Relaxed structures: amorphous Hf44Al28Ti28 oxide

A learned potential made each cell by melting and quenching, and DFT then relaxed it at 0 K.

A cell of the glass, with its volume free (Al10Hf15O65Ti10), relaxed in r2SCAN+rVV10:
100
Lattice="10.5003 0 0 0 10.5003 0 0 0 10.5003" pbc="T T T"
Ti 2.609 0.182 0.024
O 4.194 4.394 0.154
O 5.939 6.44 0.232
Al 1.659 7.668 0.375
O 8.506 7.781 0.629
O 3.227 1.89 0.731
O 0.937 4.553 0.67
O 9.22 2.635 0.804
Ti 7.325 3.285 0.875
O 2.721 6.335 0.877
O 6.058 1.996 1.128
Hf 6.469 8.322 1.093
O 9.93 0.184 1.471
Hf 4.57 5.685 1.718
O 0.559 7.882 1.739
O 1.999 0.067 1.868
O 6.503 4.666 1.958
O 4.668 7.901 2.029
Al 1.565 4.341 2.343
Ti 9.227 7.177 2.315
O 6.98 9.837 2.34
O 1.126 2.647 2.481
O 3.31 4.082 2.528
O 4.471 0.133 2.648
Hf 3.159 1.931 2.73
Hf 9.794 1.884 2.685
Ti 0.712 9.562 2.713
O 7.867 2.876 2.835
O 9.282 5.415 2.758
O 7.348 7.297 2.972
Hf 6.441 1.197 3.112
Al 7.75 4.618 3.27
Ti 4.055 9.082 3.404
O 9.585 8.526 3.525
O 8.459 0.74 3.839
O 4.897 2.271 3.78
O 4.582 5.936 3.762
O 2.214 8.944 3.856
O 1.498 4.967 4.033
O 0.385 0.307 4.096
Hf 7.763 9.169 4.233
O 9.899 2.856 4.544
O 5.432 8.368 4.548
O 2.548 1.629 4.619
Al 6.108 6.689 4.566
Al 3.204 5.235 4.713
O 7.246 5.212 4.822
O 6.377 0.107 4.887
Al 0.374 4.167 5.199
O 3.945 10.151 5.29
Ti 9.408 1.145 5.5
Hf 1.935 10.361 5.517
O 7.486 7.641 5.587
O 3.932 3.923 5.686
Hf 4.339 1.854 5.785
O 6.263 2.757 5.851
O 8.879 9.831 5.909
O 10.129 5.576 6.006
Al 5.417 9.521 6.023
O 2.745 6.379 6.059
O 5.404 6.192 6.155
O 1.254 3.479 6.496
Ti 5.581 4.341 6.582
Hf 8.256 6.132 6.599
O 1.198 8.706 6.699
O 0.328 0.609 6.762
O 8.615 2.036 6.755
O 2.862 1.031 7.048
Al 10.066 9.381 7.135
O 5.913 0.263 7.348
Hf 1.058 6.691 7.254
Al 4.132 6.792 7.321
O 9.619 7.576 7.395
O 4.745 8.506 7.441
O 7.328 4.481 7.517
Hf 6.989 2.085 7.826
O 4.973 2.734 7.804
Hf 1.407 2.154 7.862
O 4.982 5.424 8.313
O 2.713 6.64 8.517
O 7.677 6.787 8.562
O 0.554 5.074 8.679
Al 5.202 9.767 8.676
O 9.454 9.616 8.858
O 10.146 2.591 8.973
O 2.706 3.184 9.007
Ti 6.569 5.445 9.301
Ti 9.147 7.849 9.341
O 7.77 1.195 9.42
O 4.207 0.486 9.475
O 1.152 0.672 9.553
O 0.372 7.393 9.646
O 6.437 3.485 9.673
Hf 2.485 5.043 9.75
Hf 4.538 2.548 9.87
Ti 10.036 4.158 9.95
O 6.245 9.148 9.887
Hf 9.606 0.878 10.05
O 8.394 4.844 10.257
O 2.717 8.915 10.372

A cell of the glass, with its volume free (Al10Hf16O67Ti10), relaxed in r2SCAN+rVV10:
103
Lattice="10.5256 0 0 0 10.5256 0 0 0 10.5256" pbc="T T T"
O 2.329 9.206 0.042
O 0.168 7.231 0.308
O 6.53 4.352 0.413
Hf 5.846 6.464 0.4
O 7.908 6.468 0.409
Al 5.787 2.723 0.527
O 9.572 1.591 0.605
O 9.672 4.328 0.707
Hf 6.58 10.302 0.704
Hf 3.137 0.617 0.839
Hf 3.083 4.327 0.797
O 4.086 2.502 0.962
Al 8.089 4.853 1.13
Ti 2.042 7.608 1.207
O 8.375 9.126 1.186
O 6.734 1.737 1.61
O 1.277 0.985 1.654
O 4.559 5.339 1.66
Hf 0.239 2.818 1.817
O 1.616 5.722 1.758
O 3.728 7.69 1.751
Hf 10.152 10.344 1.766
O 2.181 3.421 2.432
O 6.263 7.042 2.393
O 0.881 8.685 2.416
O 6.295 9.593 2.527
O 3.511 10.267 2.602
O 7.885 4.444 2.832
Ti 7.526 8.351 2.924
O 9.638 1.502 3.049
Al 4.529 6.586 2.975
O 10.495 4.064 3.422
Hf 7.005 2.7 3.534
Ti 1.713 4.872 3.542
O 9.023 6.976 3.452
O 9.193 9.566 3.502
O 2.96 6.248 3.82
O 5.258 3.24 4.079
O 7.084 0.839 4.239
Hf 0.084 8.155 4.272
Ti 3.184 10.023 4.297
Hf 9.095 5.149 4.428
O 1.89 0.777 4.679
O 5.128 6.252 4.659
Hf 9.041 0.698 4.847
O 0.595 6.091 4.794
O 7.019 8.517 4.779
O 4.435 0.763 5.045
O 2.673 4.09 4.999
O 2.013 8.621 4.977
O 8.313 3.137 5.129
Al 3.623 5.599 5.408
Al 6.312 7.095 5.543
O 4.439 8.82 5.496
Hf 4.103 2.709 5.611
Hf 6.052 10.167 5.577
O 7.652 5.96 5.688
O 10.325 9.76 5.652
O 10.324 1.852 5.95
O 9.78 7.405 6.265
Ti 1.311 0.823 6.364
O 7.803 0.287 6.529
O 9.841 4.761 6.485
O 4.488 4.581 6.647
O 2.697 6.591 6.619
Al 3.007 8.427 6.558
Al 9.382 3.079 6.813
Ti 0.59 6.118 6.809
O 5.645 2.337 6.934
O 2.469 2.208 6.993
Al 9.956 8.935 7.221
O 2.426 10.033 7.227
O 6.361 7.446 7.271
Ti 8.112 6.419 7.471
O 5.672 10.132 7.649
O 0.064 0.02 7.91
Ti 6.748 1.174 8.035
O 8.283 2.311 7.98
O 0.917 8.102 8.042
O 7.255 5.037 8.179
O 1.51 5.171 8.188
O 3.77 8.07 8.23
O 8.57 8.416 8.223
Hf 5.492 4.064 8.297
O 0.11 2.784 8.353
Al 5.488 8.53 8.418
Al 3.187 6.332 8.519
Ti 1.975 2.778 8.742
O 9.619 6.155 8.698
Ti 1.547 9.633 8.96
Hf 9.542 1.187 9.234
O 3.552 3.73 9.227
O 4.862 5.891 9.197
O 5.967 2.359 9.362
O 7.679 0.325 9.515
O 2.069 1.069 9.489
Hf 0.442 5.416 10.025
Hf 9.049 8.012 10.115
O 6.193 8.332 10.055
O 2.469 6.241 10.169
O 10.304 9.797 10.187
O 4.829 0.069 10.511
O 1.348 3.527 10.506

A cell of the glass, with its volume free (Al10Hf16O67Ti10), relaxed in r2SCAN+rVV10:
103
Lattice="10.4253 0 0 0 10.4253 0 0 0 10.4253" pbc="T T T"
O 5.235 10.228 0.09
Hf 7.089 0.913 0.158
Al 3.982 1.238 0.25
O 1.411 4.768 0.197
O 1.685 7.409 0.312
O 5.488 2.222 0.652
O 8.955 4.551 0.869
O 0.378 2.16 1.144
Hf 5.122 4.07 1.158
Al 2.687 6.019 1.156
Hf 8.188 6.541 1.331
Ti 5.405 8.455 1.269
Al 0.085 0.403 1.473
O 6.998 9.87 1.63
O 7.906 1.973 1.746
O 3.196 1.491 1.844
O 6.747 4.924 1.845
O 4.092 7.082 1.758
Al 0.884 8.006 1.773
O 1.42 9.683 1.853
O 3.18 4.522 2.131
O 9.609 7.996 2.224
Hf 1.744 2.986 2.417
O 6.62 7.464 2.462
O 4.32 9.402 2.497
Hf 8.494 3.755 2.726
O 1.666 6.683 2.707
O 9.574 0.019 3.023
O 5.024 3.303 3.048
O 0.122 4.068 3.007
Ti 2.893 0.078 3.084
Hf 7.532 0.503 3.188
O 8.671 5.808 3.209
O 1.313 1.302 3.465
Hf 3.639 7.487 3.763
Ti 6.866 5.997 3.901
Al 9.489 8.756 3.887
O 4.985 5.87 3.985
O 8.671 2.169 4.131
Ti 4.054 4.281 4.093
O 6.058 1.233 4.239
O 2.423 9.039 4.276
O 2.184 3.658 4.425
O 7.213 4.165 4.407
Hf 0.623 5.574 4.412
O 7.875 9.338 4.525
O 3.596 0.725 4.807
O 10.098 7.337 4.78
Hf 10.228 1.097 4.883
O 2.665 6.093 4.985
O 5.015 8.365 4.981
O 0.177 9.627 5.33
O 7.195 6.872 5.376
O 9.696 4.289 5.52
O 4.367 3.24 5.616
Ti 5.206 1.382 5.734
Ti 8.094 3.174 5.782
Ti 6.549 8.553 5.771
O 1.305 1.58 6.024
Hf 2.375 10.073 6.149
Ti 2.64 2.876 6.208
O 0.722 5.954 6.502
O 9.073 1.578 6.58
O 6.486 2.586 6.586
Ti 0.003 7.964 6.622
O 6.007 10.316 6.557
O 1.939 8.065 6.758
Al 2.541 6.171 6.863
Al 9.604 5.16 7.122
O 3.344 1.456 7.278
O 4.32 6.158 7.257
O 8.909 6.788 7.315
O 9.162 9.267 7.339
O 8.119 4.134 7.427
O 2.456 4.135 7.471
O 3.728 9.391 7.547
O 6.438 7.988 7.753
O 1.222 10.284 7.962
Hf 9.599 0.576 8.375
Ti 6.823 3.056 8.391
Hf 5.487 9.74 8.486
O 0.333 7.937 8.627
Al 2.179 1.351 8.732
O 10.269 4.889 8.733
O 2.228 6.276 8.665
O 5.941 1.442 8.774
O 0.556 2.104 8.789
Hf 8.435 8.016 8.836
Hf 5.3 6.407 8.862
Hf 2.335 8.613 8.913
O 7.576 9.941 9.115
Al 2.682 4.425 9.268
O 6.087 4.453 9.304
O 8.353 2.278 9.382
Al 0.613 6.345 9.55
O 3.085 2.666 9.738
O 4.389 8.072 9.657
O 2.8 0.099 9.853
Hf 10.047 3.424 10.066
O 3.954 5.318 10.267
O 9.434 6.897 10.261
O 6.866 7.314 10.256
O 9.681 0.035 10.382

A cell of the glass, with its volume free (Al10Hf16O67Ti10), relaxed in r2SCAN+rVV10:
103
Lattice="10.6899 0 0 0 10.6899 0 0 0 10.6899" pbc="T T T"
O 8.356 7.366 0.064
O 0.271 0.914 0.238
Hf 6.642 3.341 0.217
Al 0.753 4.717 0.353
O 3.998 4.511 0.622
O 3.924 7.473 0.654
O 3.086 1.259 0.832
Hf 1.841 7.484 0.776
O 10.217 3.449 0.865
O 6.147 9.52 0.851
O 0.144 6.39 1.042
Ti 8.001 8.963 1.018
Hf 4.989 0.542 1.358
Ti 7.822 6.046 1.366
O 1.73 9.625 1.494
Hf 2.93 3.105 1.638
O 6.287 5.036 1.553
O 5.194 2.565 1.705
O 1.625 4.627 1.955
O 9.305 9.708 1.983
Hf 0.175 0.336 2.205
O 7.593 2.988 2.246
O 7.212 7.554 2.328
Al 9.324 3.446 2.371
O 8.996 5.341 2.527
O 3.948 10.343 2.82
O 9.547 1.652 2.91
O 1.846 7.264 2.852
O 6.38 0.417 3.03
Hf 0.317 5.761 3.043
O 1.544 1.933 3.09
Ti 5.804 3.95 3.059
O 3.931 3.828 3.36
Hf 2.522 9.076 3.394
O 10.424 3.915 3.695
O 0.748 9.922 3.829
Hf 7.783 1.491 3.931
Al 6.364 7.19 3.901
O 5.469 5.632 3.965
O 5.1 8.369 4.151
O 6.558 3.037 4.49
Hf 5.068 10.398 4.626
Al 3.832 5.06 4.684
Hf 0.923 2.799 4.808
O 1.938 4.619 4.791
O 10.653 6.497 4.946
O 7.748 7.057 4.966
O 8.982 0.008 5.056
O 4.199 1.481 5.106
O 3.106 6.687 5.23
O 3.091 9.593 5.217
Al 10.647 10.224 5.347
O 6.657 0.749 5.591
O 9.446 2.651 5.617
Al 1.499 6.08 5.7
O 0.854 0.96 5.931
Ti 5.371 2.417 6.067
O 4.624 4.209 6.089
Ti 3.904 8.157 6.185
Hf 9.092 7.105 6.317
O 10.638 8.749 6.252
O 5.319 9.396 6.511
Al 7.924 10.559 6.466
O 5.3 6.959 6.761
O 1.671 3.196 6.963
O 7.93 8.885 6.988
O 7.074 3.589 7.127
Ti 8.891 3.21 7.174
O 9.341 5.013 7.219
O 1.309 6.26 7.394
Hf 5.756 5.122 7.59
O 2.934 8.39 7.64
Ti 1.237 1.466 7.697
O 5.156 1.777 7.689
Ti 6.313 8.265 7.744
O 8.265 0.992 7.76
O 7.453 6.494 7.829
Hf 0.945 8.385 8.009
O 3.782 5.191 8.412
O 9.855 7.548 8.366
O 0.782 10.46 8.369
O 10.406 2.379 8.483
Hf 1.838 4.58 8.509
O 2.848 1.1 8.704
O 6.076 10.053 8.738
Al 4.658 0.637 8.914
Hf 8.981 5.997 9.193
Ti 7.485 0.549 9.36
O 10.688 4.989 9.423
O 5.529 7.452 9.351
O 5.857 4.603 9.539
O 1.385 8.675 9.955
O 5.813 1.424 10.206
O 8.24 2.16 10.196
Al 10.044 2.298 10.236
Ti 4.215 5.796 10.195
O 2.224 5.98 10.165
O 8.422 10.016 10.197
O 4.015 10.075 10.218
Hf 1.96 10.638 10.234
O 1.82 3.423 10.262
Al 5 8.633 10.513
O 8.161 4.797 10.62

A cell of the glass, with its volume free (Al10Hf15O65Ti10), relaxed in r2SCAN+rVV10:
100
Lattice="10.5203 0 0 0 10.5203 0 0 0 10.5203" pbc="T T T"
Hf 9.639 2.266 0.143
O 8.517 4.187 0.16
Al 4.416 6.279 0.308
O 3.668 1.482 0.375
Hf 10.063 7.972 0.56
O 8.329 0.838 0.776
O 4.755 4.577 0.788
Hf 2.434 10.408 0.787
O 0.718 1.313 0.855
Al 3.361 3.266 0.874
O 8.125 6.779 0.918
O 2.8 6.631 1.127
O 6.303 2.558 1.311
O 0.119 6.185 1.426
O 1.792 3.86 1.467
O 1.08 9.014 1.518
Al 6.664 7.427 1.742
Hf 6.609 0.475 1.861
Al 1.69 5.515 1.939
O 3.758 9.275 1.903
O 9.76 3.159 2.068
Hf 8.957 5.11 2.076
O 5.034 6.86 2.069
Al 5.472 3.953 2.338
O 9.336 8.854 2.275
O 6.797 9.072 2.251
O 4.004 2.98 2.517
O 2.289 0.74 2.629
Ti 0.728 2.078 2.633
O 7.077 4.694 2.591
Ti 3.498 7.731 2.643
O 5.187 0.799 3.245
Ti 0.32 9.525 3.243
O 7.509 7.013 3.401
O 10.413 0.72 3.577
Ti 3.646 1.587 3.63
O 2.141 6.074 3.624
Al 8.104 8.699 3.683
O 4.994 4.92 3.847
O 1.715 2.839 3.917
O 9.954 5.388 3.94
O 7.76 0.087 3.958
Al 6.603 5.706 4.153
O 1.75 8.675 4.2
O 4.115 7.747 4.443
O 9.819 8.375 4.555
Hf 0.64 6.881 4.929
O 3.972 2.728 5.146
O 7.592 4.672 5.198
Hf 3.726 5.701 5.182
O 2.777 0.609 5.309
Al 9.317 4.621 5.465
O 7.205 8.688 5.59
Ti 7.076 10.481 5.611
O 5.821 6.398 5.708
Hf 3.247 9.187 5.652
O 5.237 0.022 5.843
Hf 1.691 2.46 5.837
O 10.146 3.085 5.806
O 2.07 4.475 6.163
O 2.358 7.081 6.277
O 10.093 5.96 6.437
Ti 4.66 1.727 6.501
O 6.171 2.609 6.689
Al 6.195 7.799 6.821
O 4.465 4.84 6.891
O 0.517 1.095 6.958
Hf 6.5 4.693 7.002
O 8.061 0.55 7.113
O 1.934 9.335 7.206
O 4.477 8.414 7.337
O 8.516 4.117 7.417
Hf 9.317 2.167 7.479
O 3.052 2.44 7.476
O 7.09 6.577 7.852
Hf 2.921 4.612 8.096
O 6.707 8.994 8.308
Ti 0.769 10.314 8.301
O 4.582 0.695 8.351
Hf 9.991 5.211 8.353
Hf 2.405 7.678 8.425
O 1.348 5.875 8.547
O 10.43 3.247 8.923
O 6.07 4.313 8.978
Ti 4.96 9.554 9.033
O 9.76 0.665 9.09
Al 3.304 1.748 9.136
O 3.744 6.251 9.128
O 7.798 2.191 9.214
Hf 7.767 0.068 9.292
O 1.967 0.596 9.289
O 9.337 6.689 9.381
O 0.758 8.609 9.363
Ti 7.542 7.378 9.494
O 3.023 3.44 9.656
O 3.423 8.98 9.79
O 8.538 8.912 10.035
Ti 6.872 3.441 10.262
O 5.914 7.332 10.396
O 6.023 10.374 10.414

A cell of the glass, with its volume free (Al10Hf16O67Ti10), relaxed in r2SCAN+rVV10:
103
Lattice="10.5018 0 0 0 10.5018 0 0 0 10.5018" pbc="T T T"
Hf 1.575 1.159 0.036
O 8.861 1.235 0.195
O 9.06 4.073 0.25
O 2.271 7.883 0.191
Hf 7.012 8.427 0.327
O 0.808 5.573 0.434
O 6.288 1.819 0.518
O 4.189 3.631 0.499
O 6.402 4.684 0.875
O 8.297 6.68 0.918
O 3.425 1.07 1.014
O 0.715 2.742 1.437
O 0.02 7.954 1.448
Ti 7.521 0.829 1.484
O 3.286 5.73 1.503
O 5.887 10.072 1.45
Ti 10.39 4.407 1.611
O 8.241 9.538 1.825
O 0.96 0.231 1.852
O 6.064 7.428 1.875
Hf 1.849 7.112 2.024
Hf 4.765 4.598 2.186
Al 3.681 1.496 2.662
O 4.903 2.69 2.789
O 9.059 4.935 2.772
O 1.076 5.382 2.933
Hf 7.427 6.246 2.885
O 3.397 8.142 2.944
Hf 10.081 9.375 2.857
Ti 0.601 1.656 3.055
O 7.27 1.719 3.086
O 9.446 0.93 3.222
Hf 5.343 8.883 3.193
O 2.375 2.282 3.546
O 3.968 0.075 3.601
O 6.401 4.6 3.581
O 1.007 8.053 3.678
Al 6.244 2.857 3.923
O 8.839 7.218 3.955
O 0.109 3.304 4.147
O 1.115 0.058 4.349
O 3.726 4.481 4.302
O 6.09 7.256 4.278
Al 8.029 0.577 4.414
Hf 10.203 5.705 4.405
Ti 2.495 9.125 4.386
O 6.452 10.176 4.432
O 9.034 9.584 4.697
Ti 2.145 3.673 4.841
O 4.399 8.875 5.192
O 5.436 2.178 5.365
Ti 4.725 0.318 5.467
O 8.845 4.637 5.493
O 8.17 1.929 5.61
Al 9.603 2.99 5.731
O 1.27 5.157 5.687
Al 5.27 7.435 5.844
Ti 8.8 8.101 5.83
O 1.985 8.519 5.939
Al 4.436 4.54 6.03
Al 1.288 0.489 6.083
O 3.062 0.52 6.094
O 10.242 7.056 6.137
O 0.794 2.229 6.163
O 4.07 6.228 6.31
O 7.52 6.864 6.383
O 3.027 3.5 6.541
O 6.118 4.257 6.69
O 5.801 0.31 7.024
Hf 1.739 6.826 6.996
O 8.292 9.318 7.223
Hf 6.448 2.238 7.295
Hf 8.004 5.176 7.284
O 0.266 10.308 7.256
O 5.649 8.145 7.43
O 9.617 3.676 7.582
Hf 1.232 3.376 7.85
Al 6.662 9.502 7.781
O 3.129 7.835 8.146
O 8.097 1.49 8.243
O 1.661 5.242 8.378
O 0.666 7.781 8.5
Hf 9.462 10.37 8.688
O 5.186 2.135 8.863
O 8.897 5.945 8.94
Ti 4.843 7.279 8.93
O 7.205 3.879 9.024
O 0.122 1.913 9.07
O 4.263 5.562 9.167
O 2.992 0.105 9.31
Ti 2.113 8.899 9.272
O 6.718 10.038 9.44
Ti 8.944 2.668 9.486
O 2.225 2.976 9.539
O 6.567 6.79 9.566
O 8.815 8.715 9.766
O 0.613 9.999 9.892
Hf 10.059 7.204 10.094
O 4.81 8.668 10.109
Hf 4.884 0.367 10.178
Al 5.763 3.323 10.181
Hf 2.761 4.852 10.177
Al 7.666 5.401 10.267
